Relaxed structures from a DFT study of a free-standing (111) film of 4 cation layers cut from monoclinic (P21/c) ZrO2; bare

They can include metastable forms, forms that only their symmetry keeps from distorting, and reference structures, such as a clean host or a free molecule. Many lattices were held, and may come from another functional. Learned potentials proposed many of the starting structures, and made any amorphous part.

A film (32 O and 16 Zr atoms), relaxed in r2SCAN+rVV10:
48
Lattice="7.3283 0 0 -3.1496 6.743 0 0 0 24.7" pbc="T T F"
O -1.181 6.112 6.988
O -0.332 1.261 7.317
O 1.758 5.442 7.255
O 3.473 2.079 7.51
Zr 1.648 1.076 7.93
Zr 5.244 0.679 7.989
Zr -0.148 4.873 8.183
Zr 3.191 4.142 8.263
O 1.284 3.252 8.603
O 5.261 4.112 8.643
O 0.132 6.665 9.105
O 3.15 6.01 9.236
O 5.486 1.636 9.795
O 1.115 0.995 9.989
O 3.268 3.471 10.225
O -0.167 4.411 10.401
Zr 5.299 3.425 10.731
Zr 1.36 2.952 10.84
Zr 6.561 0.234 11.015
Zr -0.49 6.53 11.116
O -2.381 5.536 11.448
O 1.521 6.497 11.607
O -0.467 2.21 11.872
O 2.454 1.552 12.086
O 1.782 3.928 12.614
O 4.704 3.269 12.829
O -0.433 5.727 13.094
O 3.469 6.686 13.252
Zr 1.578 5.693 13.584
Zr -2.322 5.245 13.686
Zr 2.875 2.527 13.859
Zr 6.265 2.053 13.969
O 4.404 1.069 14.299
O 0.969 2.008 14.475
O 3.123 4.484 14.71
O -1.245 3.844 14.904
O -2.063 6.212 15.466
O 0.958 5.559 15.595
O 6.305 1.369 16.057
O 2.955 2.227 16.097
Zr 1.048 1.338 16.437
Zr 4.388 0.608 16.518
Zr -1.003 4.802 16.71
Zr 2.595 4.404 16.77
O 0.768 3.402 17.189
O 2.481 0.038 17.445
O 4.574 4.217 17.382
O 2.272 6.111 17.712
